Relaxed crystal structures

LuZn3 (Pnma), relaxed in r2SCAN:
{"group": "Pnma", "cell": {"a": 6.592, "b": 4.236, "c": 9.83}, "sites": [["Lu", "4c", 0.2206, 0.25, 0.1654], ["Zn", "4c", 0.0798, 0.25, 0.8533], ["Zn", "4c", 0.2822, 0.25, 0.4588], ["Zn", "4c", 0.4605, 0.25, 0.8969]]}

LuMg3 (Fm-3m), relaxed in r2SCAN:
{"group": "Fm-3m", "cell": {"a": 7.231}, "sites": [["Lu", "4a", 0, 0, 0], ["Mg", "4b", 0.5, 0.5, 0.5], ["Mg", "8c", 0.25, 0.25, 0.25]]}

LuMg3 (P63/mmc), relaxed in r2SCAN:
{"group": "P6_3/mmc", "cell": {"a": 6.574, "c": 5.143}, "sites": [["Lu", "2c", "1/3", "2/3", 0.25], ["Mg", "6h", 0.8363, 0.6726, 0.25]]}

LuMg3 (Pm-3m), relaxed in r2SCAN:
{"group": "Pm-3m", "cell": {"a": 4.593}, "sites": [["Lu", "1a", 0, 0, 0], ["Mg", "3c", 0, 0.5, 0.5]]}

Li3Lu (P63/mmc), relaxed in r2SCAN:
{"group": "P6_3/mmc", "cell": {"a": 6.441, "c": 5.023}, "sites": [["Lu", "2c", "1/3", "2/3", 0.25], ["Li", "6h", 0.8442, 0.6884, 0.25]]}

LuTi3 (P63/mmc), relaxed in r2SCAN:
{"group": "P6_3/mmc", "cell": {"a": 6.201, "c": 4.757}, "sites": [["Lu", "2c", "1/3", "2/3", 0.25], ["Ti", "6h", 0.8437, 0.6874, 0.25]]}

LuMg3 (R-3m), relaxed in r2SCAN:
{"group": "R-3m", "cell": {"a": 6.512, "c": 23.655}, "sites": [["Lu", "3a", 0, 0, 0], ["Lu", "6c", 0, 0, 0.2195], ["Mg", "9e", 0.5, 0, 0], ["Mg", "18h", 0.4978, 0.5022, 0.2223]]}

LuMg3 (R-3m), relaxed in r2SCAN:
{"group": "R-3m", "cell": {"a": 6.526, "c": 39.253}, "sites": [["Lu", "3a", 0, 0, 0], ["Lu", "6c", 0, 0, 0.1327], ["Lu", "6c", 0, 0, 0.265], ["Mg", "9e", 0.5, 0, 0], ["Mg", "18h", 0.4978, 0.5022, 0.1338], ["Mg", "18h", 0.4976, 0.5024, 0.2664]]}

LuMg3 (P3m1), relaxed in r2SCAN:
{"group": "P3m1", "cell": {"a": 5.907, "c": 9.663}, "sites": [["Mg", "1b", "1/3", "2/3", 0.063], ["Lu", "1b", "1/3", "2/3", 0.443], ["Lu", "1c", "2/3", "1/3", 0.5649], ["Lu", "1c", "2/3", "1/3", 0.9368], ["Mg", "1a", 0, 0, 0.0013], ["Mg", "1a", 0, 0, 0.499], ["Mg", "3d", 0.8293, 0.1707, 0.2519], ["Mg", "3d", 0.1701, 0.8299, 0.7518]]}

LuMg3 (P-4m2), relaxed in r2SCAN:
{"group": "P-4m2", "cell": {"a": 5.922, "c": 8.334}, "sites": [["Mg", "1a", 0, 0, 0], ["Lu", "1c", 0.5, 0.5, 0.5], ["Lu", "2g", 0, 0.5, 0.2524], ["Mg", "4j", 0.2505, 0, 0.3758], ["Mg", "4k", 0.2525, 0.5, 0.873]]}

LuMg3 (R3m), relaxed in r2SCAN:
{"group": "R3m", "cell": {"a": 5.921, "c": 28.86}, "sites": [["Mg", "3a", 0, 0, 0.0625], ["Lu", "3a", 0, 0, 0.4375], ["Lu", "3a", 0, 0, 0.5606], ["Lu", "3a", 0, 0, 0.937], ["Mg", "3a", 0, 0, 0.2493], ["Mg", "3a", 0, 0, 0.7494], ["Mg", "9b", 0.4997, 0.5003, -0.0008], ["Mg", "9b", 0.4996, 0.5004, 0.4991]]}

LuMg3 (C2/m), no spin, relaxed in r2SCAN:
{"group": "C2/m", "cell": {"a": 10.58, "b": 7.149, "c": 13.076, "beta": 102.11}, "sites": [["Lu", "2a", 0, 0, 0], ["Mg", "2b", 0, 0.5, 0], ["Mg", "4e", 0.25, 0.25, 0], ["Lu", "4i", 0.7934, 0, 0.2073], ["Mg", "4i", 0.2622, 0, 0.1978], ["Mg", "8j", 0.5277, 0.2265, 0.2013], ["Lu", "4i", 0.1049, 0, 0.3992], ["Mg", "4i", 0.6407, 0, 0.4008], ["Mg", "8j", 0.3718, 0.22, 0.4012]]}
